Relaxed point defects in Zn2FeCr3O8 (R-3m)

Each is one defect in a periodic cell, named by the atoms that it adds and removes. Nearby atoms may have rearranged, and its site needn't be the most stable one. Unless it was free, the lattice is the bulk crystal's, which may come from another functional.

One O vacancy (Cr24Fe8O63Zn16), relaxed in r2SCAN+U:
111
Lattice="11.7836 0 0 -5.8918 -10.244 -0.0059 17.6753 -3.4202 -9.6762" pbc="T T T"
Fe 14.75 -8.544 -9.668
Fe 20.628 -8.541 -9.676
Fe 17.683 -3.426 -9.668
Fe 23.576 -3.419 -9.674
Zn 17.668 -10.251 -9.066
Zn 23.562 -10.252 -9.065
Zn 20.616 -5.129 -9.063
Zn 26.508 -5.124 -9.07
O 11.782 -12.101 -8.402
O 17.68 -12.101 -8.399
O 13.374 -9.324 -8.4
O 16.083 -9.317 -8.382
O 19.258 -9.315 -8.392
O 21.968 -9.319 -8.384
O 14.715 -6.967 -8.399
O 20.606 -6.975 -8.393
O 16.316 -4.203 -8.386
O 19.012 -4.214 -8.37
O 22.213 -4.205 -8.393
O 24.919 -4.2 -8.386
O 14.734 -11.954 -8.308
O 20.627 -11.951 -8.308
O 17.655 -6.809 -8.282
O 23.567 -6.829 -8.306
Cr 13.255 -12.806 -7.262
Cr 14.72 -10.245 -7.259
Cr 20.605 -10.248 -7.256
Cr 13.25 -7.695 -7.253
Cr 22.089 -7.678 -7.259
Cr 11.784 -5.127 -7.252
Cr 13.265 -2.57 -7.255
Cr 19.133 -7.69 -7.247
Cr 16.174 -7.635 -7.236
Cr 17.64 -5.132 -7.219
Cr 16.2 -2.573 -7.246
Cr 22.098 -2.574 -7.249
O 8.831 -8.541 -6.206
O 14.724 -8.541 -6.203
O 11.791 -3.425 -6.206
O 17.676 -3.424 -6.194
O 7.484 -11.182 -6.115
O 10.185 -11.176 -6.131
O 13.375 -11.176 -6.119
O 16.084 -11.174 -6.133
O 11.777 -8.397 -6.114
O 17.65 -8.37 -6.101
O 10.433 -6.05 -6.113
O 13.17 -6.053 -6.133
O 18.998 -6.041 -6.115
O 14.745 -3.314 -6.111
O 20.62 -3.279 -6.112
Zn 14.936 -5.25 -5.556
Zn 5.891 -10.237 -5.457
Zn 11.78 -10.246 -5.452
Zn 8.839 -5.123 -5.445
Fe 5.912 -6.825 -4.832
Fe 11.816 -6.823 -4.844
Fe 8.854 -1.711 -4.836
Fe 14.743 -1.735 -4.839
Zn 8.85 -8.549 -4.223
Zn 14.728 -8.544 -4.225
Zn 11.791 -3.424 -4.229
Zn 17.678 -3.414 -4.214
O 2.949 -10.39 -3.565
O 8.84 -10.397 -3.568
O 4.54 -7.604 -3.575
O 10.439 -7.61 -3.565
O 5.891 -5.267 -3.566
O 11.787 -5.267 -3.564
O 7.489 -2.491 -3.556
O 13.377 -2.492 -3.559
O 5.903 -10.239 -3.475
O 11.791 -10.242 -3.471
O 7.262 -7.615 -3.536
O 13.14 -7.615 -3.548
O 8.847 -5.12 -3.468
O 14.758 -5.13 -3.506
O 10.195 -2.491 -3.546
O 16.087 -2.489 -3.542
Cr 4.426 -11.093 -2.429
Cr 10.313 -11.094 -2.426
Cr 5.887 -8.537 -2.424
Cr 11.776 -8.537 -2.421
Cr 4.42 -5.984 -2.419
Cr 7.372 -5.971 -2.421
Cr 10.32 -5.986 -2.415
Cr 13.271 -5.968 -2.44
Cr 8.832 -3.417 -2.416
Cr 14.722 -3.426 -2.432
Cr 7.369 -0.862 -2.411
Cr 13.262 -0.865 -2.413
O 0.017 -6.832 -1.373
O 5.9 -6.837 -1.371
O 2.952 -1.722 -1.368
O 8.849 -1.713 -1.369
O -1.354 -9.463 -1.28
O 1.354 -9.467 -1.293
O 4.54 -9.464 -1.282
O 7.243 -9.469 -1.292
O 2.947 -6.687 -1.279
O 8.842 -6.687 -1.276
O 1.593 -4.343 -1.285
O 4.297 -4.345 -1.293
O 7.487 -4.342 -1.276
O 10.195 -4.344 -1.288
O 5.894 -1.567 -1.273
O 11.785 -1.568 -1.271
Zn -2.949 -8.534 -0.614
Zn 2.946 -8.535 -0.614
Zn 0 -3.413 -0.6
Zn 5.891 -3.416 -0.612
